Relaxed surfaces of Pd3InSb2 (Cmcm)

Miller indices refer to the conventional cell with roughly a = 12.4 Å, b = 7.0 Å, c = 5.8 Å. A slab's termination, or an adsorbate's site, needn't be the most stable one. Unless it was free, the lattice is the bulk crystal's, which may come from another functional.

A (110) slab with H added as an adsorbate (1 H, 4 In, 12 Pd and 8 Sb atoms), relaxed in r2SCAN with the first 16 atoms held:
25
Lattice="5.7111 0 0 0 7.0607 0 0 0 24.5006" pbc="T T F"
Sb 1.428 1.41 5.908
Sb 4.283 5.894 6.003
Pd 0.001 3.645 6.187
Pd 2.855 3.645 6.187
Pd 0.008 0.137 7.901
Pd 2.847 0.137 7.901
Sb 4.283 2.426 7.972
In 1.428 4.853 8.089
In 4.283 5.871 9.904
Sb 1.428 1.151 10.014
Pd 0 3.502 10.036
Pd 2.856 3.502 10.036
Pd 0 0 12.012
Pd 2.856 0 12.012
Sb 1.428 4.755 11.965
Sb 4.283 2.306 12.06
Pd 0.012 3.586 14.013
Pd 2.843 3.586 14.013
Sb 4.283 5.868 14.02
In 1.428 1.208 14.072
In 4.283 2.114 15.822
Pd 0.038 6.899 15.968
Pd 2.817 6.899 15.968
Sb 1.428 4.546 16.104
H 1.428 0.49 16.798

A (110) slab with H added as an adsorbate (1 H, 4 In, 12 Pd and 8 Sb atoms), relaxed in r2SCAN with the first 16 atoms held:
25
Lattice="5.7111 0 0 0 7.0607 0 0 0 24.5006" pbc="T T F"
Sb 1.428 4.538 5.864
Pd 0.003 6.764 6.114
Pd 2.853 6.764 6.114
In 4.283 2.001 6.232
In 1.428 1.159 7.865
Pd 0.018 3.548 7.974
Pd 2.838 3.548 7.974
Sb 4.283 5.803 8.049
Sb 4.283 2.306 9.941
Pd 0 0 9.988
Pd 2.856 0 9.988
Sb 1.428 4.755 10.036
Sb 1.428 1.151 11.987
Pd 0 3.502 11.965
Pd 2.856 3.502 11.965
In 4.283 5.871 12.096
In 1.428 4.865 13.889
Sb 4.283 2.427 14.037
Pd 0.007 0.133 14.083
Pd 2.849 0.133 14.083
Pd 0.023 3.673 15.861
Pd 2.833 3.673 15.861
Sb 4.283 5.95 16.027
Sb 1.428 1.339 16.083
H 1.428 4.375 16.604

A (110) slab with H added as an adsorbate (1 H, 4 In, 12 Pd and 8 Sb atoms), relaxed in r2SCAN with the first 16 atoms held:
25
Lattice="5.7111 0 0 0 7.0607 0 0 0 24.5006" pbc="T T F"
Sb 1.428 1.41 5.908
Sb 4.283 5.894 6.003
Pd 0.001 3.645 6.187
Pd 2.855 3.645 6.187
Pd 0.008 0.137 7.901
Pd 2.847 0.137 7.901
Sb 4.283 2.426 7.972
In 1.428 4.853 8.089
In 4.283 5.871 9.904
Sb 1.428 1.151 10.014
Pd 0 3.502 10.036
Pd 2.856 3.502 10.036
Pd 0 0 12.012
Pd 2.856 0 12.012
Sb 1.428 4.755 11.965
Sb 4.283 2.306 12.06
Pd 5.7 3.521 13.929
In 1.459 1.229 14.086
Pd 2.824 3.683 14.117
Sb 4.392 5.885 14.054
In 4.205 2.127 15.834
Pd 2.797 6.813 15.852
Pd 0.022 0 16.051
Sb 1.214 4.668 16.056
H 0.209 1.366 16.971

A (110) slab with CO added as an adsorbate (1 C, 4 In, 1 O, 12 Pd and 8 Sb atoms), relaxed in r2SCAN with the first 16 atoms held:
26
Lattice="5.7111 0 0 0 7.0607 0 0 0 24.5006" pbc="T T F"
Sb 1.428 1.41 5.908
Sb 4.283 5.894 6.003
Pd 0.001 3.645 6.187
Pd 2.855 3.645 6.187
Pd 0.008 0.137 7.901
Pd 2.847 0.137 7.901
Sb 4.283 2.426 7.972
In 1.428 4.853 8.089
In 4.283 5.871 9.904
Sb 1.428 1.151 10.014
Pd 0 3.502 10.036
Pd 2.856 3.502 10.036
Pd 0 0 12.012
Pd 2.856 0 12.012
Sb 1.428 4.755 11.965
Sb 4.283 2.306 12.06
Pd 0.015 3.466 13.976
In 1.48 1.228 14.06
Pd 2.846 3.809 14.069
Sb 4.569 5.891 14.116
In 4.113 2.093 15.707
Pd 2.804 6.729 15.783
Sb 1.245 4.578 16.107
Pd 0.027 0.031 16.216
C 0.682 0.82 17.853
O 1.112 1.264 18.811

A (110) slab with CO added as an adsorbate (1 C, 4 In, 1 O, 12 Pd and 8 Sb atoms), relaxed in r2SCAN with the first 16 atoms held:
26
Lattice="5.7111 0 0 0 7.0607 0 0 0 24.5006" pbc="T T F"
Sb 1.428 1.41 5.908
Sb 4.283 5.894 6.003
Pd 0.001 3.645 6.187
Pd 2.855 3.645 6.187
Pd 0.008 0.137 7.901
Pd 2.847 0.137 7.901
Sb 4.283 2.426 7.972
In 1.428 4.853 8.089
In 4.283 5.871 9.904
Sb 1.428 1.151 10.014
Pd 0 3.502 10.036
Pd 2.856 3.502 10.036
Pd 0 0 12.012
Pd 2.856 0 12.012
Sb 1.428 4.755 11.965
Sb 4.283 2.306 12.06
In 1.428 1.261 14.002
Pd 0.004 3.615 14.004
Pd 2.851 3.615 14.004
Sb 4.283 5.917 14.082
In 4.283 2.191 15.821
Pd 0.078 6.994 16.032
Pd 2.778 6.994 16.032
Sb 1.428 4.5 16.108
C 1.428 0.566 17.448
O 1.428 0.873 18.561

A (110) slab with CO added as an adsorbate (1 C, 4 In, 1 O, 12 Pd and 8 Sb atoms), relaxed in r2SCAN with the first 16 atoms held:
26
Lattice="5.7111 0 0 0 7.0607 0 0 0 24.5006" pbc="T T F"
Sb 1.428 4.538 5.864
Pd 0.003 6.764 6.114
Pd 2.853 6.764 6.114
In 4.283 2.001 6.232
In 1.428 1.159 7.865
Pd 0.018 3.548 7.974
Pd 2.838 3.548 7.974
Sb 4.283 5.803 8.049
Sb 4.283 2.306 9.941
Pd 0 0 9.988
Pd 2.856 0 9.988
Sb 1.428 4.755 10.036
Sb 1.428 1.151 11.987
Pd 0 3.502 11.965
Pd 2.856 3.502 11.965
In 4.283 5.871 12.096
In 1.428 4.91 13.845
Pd 2.859 0.164 14.062
Pd 5.708 0.164 14.062
Sb 4.283 2.49 14.1
Pd 0.06 3.779 15.944
Pd 2.796 3.779 15.944
Sb 1.428 1.312 16.06
Sb 4.283 6.086 16.074
C 1.428 4.48 17.314
O 1.428 4.857 18.404

A (110) slab (4 In, 12 Pd and 8 Sb atoms), relaxed in r2SCAN with the first 16 atoms held:
24
Lattice="5.7111 0 0 0 7.0607 0 0 0 24.5006" pbc="T T F"
Sb 1.428 1.41 5.908
Sb 4.283 5.894 6.003
Pd 0.001 3.645 6.187
Pd 2.855 3.645 6.187
Pd 0.008 0.137 7.901
Pd 2.847 0.137 7.901
Sb 4.283 2.426 7.972
In 1.428 4.853 8.089
In 4.283 5.871 9.904
Sb 1.428 1.151 10.014
Pd 0 3.502 10.036
Pd 2.856 3.502 10.036
Pd 0 0 12.012
Pd 2.856 0 12.012
Sb 1.428 4.755 11.965
Sb 4.283 2.306 12.06
Pd 0.021 3.522 14.015
Pd 2.838 3.574 14.041
Sb 4.316 5.799 13.952
In 1.441 1.158 14.131
In 4.261 1.993 15.759
Pd 2.85 6.734 15.868
Pd 0.004 6.78 15.899
Sb 1.391 4.529 16.145
